Relaxed crystal structures

KAg6Se4 (I4/mmm), relaxed in r2SCAN:
{"group": "I4/mmm", "cell": {"a": 4.314, "c": 27.574}, "sites": [["K", "2a", 0, 0, 0], ["Ag", "4d", 0, 0.5, 0.25], ["Ag", "8g", 0, 0.5, 0.1215], ["Se", "4e", 0, 0, 0.1885], ["Se", "4e", 0, 0, 0.4345]]}

K2Ag4S3 (C2/m), relaxed in r2SCAN:
{"group": "C2/m", "cell": {"a": 17.555, "b": 4.267, "c": 11.582, "beta": 108.29}, "sites": [["K", "4i", 0.1677, 0, 0.3403], ["K", "4i", 0.3133, 0, 0.1585], ["Ag", "4i", 0.0921, 0, 0.0112], ["Ag", "4i", 0.0895, 0, 0.5855], ["Ag", "4i", 0.4777, 0, 0.8676], ["Ag", "4i", 0.4869, 0, 0.6218], ["S", "4i", 0.0333, 0, 0.7753], ["S", "4i", 0.3377, 0, 0.8859], ["S", "4i", 0.3538, 0, 0.4593]]}

K2Ag4S3 (C2/m), relaxed in r2SCANh:
{"group": "C2/m", "cell": {"a": 17.515, "b": 4.279, "c": 11.59, "beta": 108.24}, "sites": [["K", "4i", 0.1678, 0, 0.3409], ["K", "4i", 0.3131, 0, 0.1583], ["Ag", "4i", 0.0935, 0, 0.0111], ["Ag", "4i", 0.0912, 0, 0.5881], ["Ag", "4i", 0.478, 0, 0.8673], ["Ag", "4i", 0.4878, 0, 0.6225], ["S", "4i", 0.0332, 0, 0.7758], ["S", "4i", 0.3382, 0, 0.8863], ["S", "4i", 0.3548, 0, 0.4598]]}

Ag4SnSe5 (I4/m), relaxed in r2SCAN:
{"group": "I4/m", "cell": {"a": 8.884, "c": 5.524}, "sites": [["Ag", "8h", 0.209, 0.3905, 0], ["Sn", "2a", 0, 0, 0], ["Se", "2b", 0, 0, 0.5], ["Se", "8h", 0.0761, 0.7079, 0]]}

Ag4SnSe5 (P1), relaxed in r2SCAN:
{"group": "P1", "cell": {"a": 7.317, "b": 7.093, "c": 7.149, "alpha": 65.76, "beta": 86.66, "gamma": 121.33}, "sites": [["Sn", "1a", 0, 0, 0.133], ["Se", "1a", 0.3173, -0.0645, 0.2225], ["Se", "1a", -0.3924, 0.1597, -0.1192], ["Se", "1a", 0.6587, 0.5966, 0.1538], ["Se", "1a", -0.1134, 0.0043, 0.4751], ["Se", "1a", 0.1887, 0.4133, 0.7671], ["Ag", "1a", 0.2167, 0.4839, 0.3287], ["Ag", "1a", 0.4589, 0.7802, 0.8246], ["Ag", "1a", 0.4927, 0.3879, 0.5833], ["Ag", "1a", 0.727, 0.2588, 0.3461]]}

Ag4SnSe5 (I4/m), relaxed in r2SCANh:
{"group": "I4/m", "cell": {"a": 8.901, "c": 5.507}, "sites": [["Ag", "8h", 0.2102, 0.39, 0], ["Sn", "2a", 0, 0, 0], ["Se", "2b", 0, 0, 0.5], ["Se", "8h", 0.0731, 0.7106, 0]]}

Ag4SnSe5 (P1), relaxed in r2SCANh:
{"group": "P1", "cell": {"a": 7.341, "b": 7.104, "c": 7.155, "alpha": 66.11, "beta": 86.17, "gamma": 121.29}, "sites": [["Sn", "1a", 0, 0, 0.133], ["Se", "1a", 0.3119, -0.0667, 0.2227], ["Se", "1a", -0.3975, 0.154, -0.1162], ["Se", "1a", 0.6606, 0.5993, 0.1549], ["Se", "1a", -0.1134, 0.0094, 0.4706], ["Se", "1a", 0.1881, 0.4093, 0.7703], ["Ag", "1a", 0.2216, 0.4843, 0.332], ["Ag", "1a", 0.4599, 0.7789, 0.8231], ["Ag", "1a", 0.4952, 0.3871, 0.5852], ["Ag", "1a", 0.7338, 0.267, 0.3338]]}

Ag5Se3 (C2/m), relaxed in r2SCAN:
{"group": "C2/m", "cell": {"a": 13.862, "b": 7.047, "c": 9.892, "beta": 132.05}, "sites": [["Ag", "4g", 0, 0.2134, 0], ["Ag", "8j", 0.117, 0.2052, 0.8368], ["Ag", "8j", 0.2395, 0.2121, 0.6404], ["Se", "4h", 0, 0.3305, 0.5], ["Se", "4i", 0.1134, 0, 0.3101], ["Se", "4i", 0.3309, 0, 0.9441]]}
